Relaxed surfaces of KCsPdP2 (Cmcm)

Miller indices refer to the conventional cell with roughly a = 6.8 Å, b = 13.4 Å, c = 6.1 Å. A slab's termination, or an adsorbate's site, needn't be the most stable one. Unless it was free, the lattice is the bulk crystal's, which may come from another functional.

A (110) slab (6 Cs, 6 K, 12 P and 6 Pd atoms), relaxed in r2SCAN+rVV10:
30
Lattice="6.0464 0 0 0 7.497 0 0 0 33.4107" pbc="T T F"
Cs 1.512 0.701 8.29
P 1.512 4.153 8.99
K 4.535 5.452 9.167
P 4.535 1.305 10.211
Pd 0.011 3.144 10.621
Pd 3.012 3.144 10.621
P 1.512 4.979 10.984
K 1.512 0.625 11.966
P 4.535 2.18 12.207
Cs 4.535 5.832 13.024
Cs 1.512 3.508 14.284
P 1.512 7.105 15.064
K 4.535 1.22 15.389
P 4.535 4.368 16.401
Pd 0 6.213 16.705
Pd 3.023 6.213 16.705
P 1.512 0.561 17.01
K 1.512 3.709 18.022
P 4.535 5.321 18.347
Cs 4.535 1.421 19.127
Cs 1.512 6.594 20.387
P 1.512 2.748 21.204
K 4.535 4.304 21.445
P 4.535 7.446 22.427
Pd 3.034 1.785 22.789
Pd 6.036 1.785 22.789
P 1.512 3.623 23.199
K 1.512 6.974 24.243
P 4.535 0.776 24.421
Cs 4.535 4.228 25.121

A (130) slab (6 Cs, 6 K, 12 P and 6 Pd atoms), relaxed in r2SCAN+rVV10:
30
Lattice="6.0464 0 0 0 12.2213 0 0 0 28.562" pbc="T T F"
K 4.535 5.503 7.917
P 1.512 4.802 8.685
Cs 1.512 1.534 9.844
P 1.512 6.608 9.855
Pd 0.012 4.878 10.574
Pd 3.011 4.878 10.574
P 4.535 3.097 11.172
Cs 4.535 8.356 11.217
K 4.535 12.175 12.035
P 4.535 4.891 12.425
P 1.512 10.677 12.385
K 1.512 3.417 12.992
Cs 1.512 7.064 13.459
P 1.512 0.197 13.683
Pd 0 10.646 14.281
Pd 3.023 10.646 14.281
P 4.535 8.874 14.879
Cs 4.535 2.006 15.103
K 4.535 5.653 15.57
P 1.512 4.18 16.137
P 4.535 10.615 16.177
K 1.512 9.116 16.527
Cs 1.512 0.714 17.345
P 1.512 5.973 17.39
Pd 3.035 4.193 17.988
Pd 6.035 4.193 17.988
P 4.535 2.462 18.707
Cs 4.535 7.536 18.718
P 4.535 4.268 19.877
K 1.512 3.568 20.645

A (010) slab (4 Cs, 4 K, 8 P and 4 Pd atoms), relaxed in r2SCAN+rVV10:
20
Lattice="6.0464 0 0 0 6.8248 0 0 0 28.6979" pbc="T T F"
K 4.535 0 8.249
P 1.512 1.083 9.458
P 1.512 5.742 9.458
Cs 4.535 3.412 9.812
Pd 0.002 0 10.999
Pd 3.022 0 10.999
Cs 1.512 3.412 12.344
P 4.535 1.086 12.531
P 4.535 5.738 12.531
K 1.512 0 13.823
K 4.535 3.412 14.875
P 1.512 2.326 16.167
P 1.512 4.499 16.167
Cs 4.535 0 16.353
Pd 3.025 3.412 17.699
Pd 6.045 3.412 17.699
Cs 1.512 0 18.886
P 4.535 2.33 19.24
P 4.535 4.495 19.24
K 1.512 3.412 20.449

A (350) slab (12 Cs, 12 K, 24 P and 12 Pd atoms), relaxed in r2SCAN+rVV10 with the first 38 atoms held:
60
Lattice="6.0464 0 0 0 26.3088 0 0 0 28.6976" pbc="T T F"
P 1.512 2.016 11.669
K 4.535 3.705 11.653
Cs 1.512 24.65 11.74
Pd 0 8.852 11.751
Pd 3.023 8.852 11.751
K 1.512 13.999 11.849
P 4.535 15.688 11.833
Cs 4.535 19.363 11.762
P 4.535 6.989 11.916
P 1.512 3.421 13.319
P 1.512 21.031 13.401
K 4.535 22.72 13.385
Pd 0 1.558 13.483
Pd 3.023 1.558 13.483
Cs 4.535 12.068 13.494
Cs 1.512 17.356 13.472
K 1.512 6.705 13.581
P 4.535 8.394 13.565
P 4.535 26.003 13.647
P 1.512 13.736 15.133
K 4.535 15.426 15.117
P 1.512 22.436 15.05
Cs 4.535 4.774 15.226
Cs 1.512 10.062 15.204
Pd 0 20.572 15.215
Pd 3.023 20.572 15.215
P 4.535 1.1 15.297
K 1.512 25.719 15.313
P 4.535 18.709 15.379
K 4.535 8.131 16.848
P 1.512 15.142 16.782
Cs 1.512 2.768 16.935
P 1.512 6.442 16.864
Pd 0 13.278 16.946
Pd 3.023 13.278 16.946
K 1.512 18.425 17.044
P 4.535 20.114 17.028
Cs 4.535 23.789 16.957
K 4.535 17.584 7.744
P 1.512 16.625 8.218
Cs 1.512 13.178 8.381
K 4.535 10.792 9.841
P 1.512 9.413 9.922
P 1.512 18.024 9.853
Cs 1.512 5.958 10.032
Pd 0.012 16.16 10.054
Pd 3.011 16.16 10.054
P 4.535 14.269 10.158
P 1.512 10.717 11.64
P 4.535 11.413 17.058
P 1.512 7.861 18.54
Pd 3.035 5.97 18.644
Pd 6.035 5.97 18.644
Cs 4.535 16.172 18.666
P 4.535 4.106 18.844
P 4.535 12.717 18.775
K 1.512 11.338 18.857
Cs 4.535 8.952 20.316
P 4.535 5.506 20.479
K 1.512 4.547 20.954
